Relaxed structures: I4/mmm ZrH2(101) on P-3m1 Ba5Ta4O15(0001)

3 cells of ZrH2(101) on 1 of Ba5Ta4O15(0001), with [1-3-1] along [11-20]; the film is strained by +2.1% and −4.9% in the plane and +1.6% along its normal. The learned potential PET-MAD placed the film on the substrate, for up to three pairs of terminations. DFT then relaxed up to 6 Å on each side of the interface, with the rest of the substrate held and the rest of the film rigid, and the same atoms of each slab alone.

The interface (10 Ba, 24 H, 30 O, 8 Ta and 12 Zr atoms), relaxed in r2SCAN+rVV10:
84
Lattice="5.779 0 0 -2.8895 5.0047 0 0 0 48" pbc="T T F"
Ba 0.001 3.341 6.963
O 1.406 0.821 7.275
O 4.361 0.809 7.279
O 2.891 3.374 7.281
Ta 5.777 0.002 8.124
Ba 2.888 1.669 9.292
O -0.001 1.703 9.595
O -1.414 4.154 9.593
O 1.416 4.152 9.595
Ta 0 3.337 10.639
Ba 0 0 11.863
O 2.889 0 11.863
O -1.445 2.502 11.863
O 1.445 2.502 11.863
Ta 2.889 1.668 13.087
O 1.459 0.842 14.115
O 4.32 0.842 14.115
O 2.889 3.32 14.115
Ba 0 3.337 14.36
Ta 0 0 15.564
O 0 1.644 16.42
O -1.466 4.183 16.42
O 1.466 4.183 16.42
Ba 2.889 1.668 16.95
Ba 0 3.337 18.559
O 1.424 0.822 19.088
O 4.355 0.822 19.088
O 2.89 3.361 19.088
Ta 0 0 19.944
Ba 2.889 1.668 21.148
O 0 1.685 21.393
O -1.431 4.162 21.393
O 1.431 4.162 21.393
Ta 0 3.337 22.422
Ba 0 0 23.645
O 2.889 0 23.645
O -1.445 2.502 23.645
O 1.445 2.502 23.645
Ta 2.889 1.668 24.856
O 4.28 0.798 25.906
O 1.442 0.897 25.908
O 2.947 3.307 25.906
Ba -0.001 3.335 26.216
Ta 2.888 5.002 27.384
O -0.23 1.613 28.237
O 1.601 3.998 28.235
O -1.38 4.391 28.241
Ba 2.888 1.665 28.433
H 3.822 0.016 30.836
H 0.992 1.647 30.836
H 3.818 3.282 30.841
Zr 4.82 1.648 31.675
Zr 1.905 3.33 31.676
Zr -0.981 4.975 31.672
H 2.891 1.668 32.405
H -0.003 3.332 32.384
H 2.889 5 32.387
H 1.984 0.08 33.729
H -0.902 1.751 33.73
H 1.985 3.421 33.73
Zr 0.075 0.105 34.518
Zr 2.963 1.771 34.518
Zr 0.074 3.442 34.518
H 3.941 0.127 35.26
H 1.053 1.795 35.26
H -1.838 3.462 35.259
H 0.179 0.255 36.647
H 3.069 1.923 36.647
H 0.179 3.591 36.647
Zr 4.041 0.27 37.362
Zr 1.151 1.938 37.362
Zr -1.738 3.607 37.362
H 2.128 0.29 38.164
H -0.761 1.959 38.164
H 2.128 3.627 38.164
H 4.109 0.383 39.518
H 1.22 2.052 39.518
H -1.67 3.72 39.518
Zr 2.192 0.394 40.225
Zr -0.698 2.062 40.225
Zr 2.192 3.73 40.225
H 0.272 0.403 41.102
H 3.162 2.071 41.102
H 0.272 3.739 41.102

The strained slab of I4/mmm ZrH2(101) alone (24 H and 12 Zr atoms), relaxed in r2SCAN+rVV10:
36
Lattice="5.779 0 0 -2.8895 5.0047 0 0 0 24" pbc="T T F"
H 0.927 1.6 6.817
H 3.817 3.268 6.817
H 0.927 4.936 6.817
Zr 4.78 1.601 7.69
Zr 1.891 3.269 7.69
Zr -0.998 4.938 7.69
H 2.862 1.613 8.406
H -0.027 3.281 8.406
H 2.862 4.949 8.406
H 1.945 0.009 9.747
H -0.944 1.677 9.747
H 1.945 3.345 9.747
Zr 0.03 0.024 10.546
Zr 2.919 1.692 10.546
Zr 0.03 3.36 10.546
H 3.895 0.042 11.293
H 1.005 1.71 11.293
H -1.884 3.378 11.293
H 0.115 0.145 12.68
H 3.004 1.813 12.68
H 0.115 3.481 12.68
Zr 3.976 0.16 13.395
Zr 1.087 1.828 13.395
Zr -1.803 3.496 13.395
H 2.064 0.18 14.198
H -0.826 1.849 14.198
H 2.064 3.517 14.198
H 4.045 0.273 15.552
H 1.155 1.942 15.552
H -1.734 3.61 15.552
Zr 2.127 0.284 16.258
Zr -0.762 1.952 16.258
Zr 2.127 3.62 16.258
H 0.208 0.292 17.135
H 3.097 1.961 17.135
H 0.208 3.629 17.135
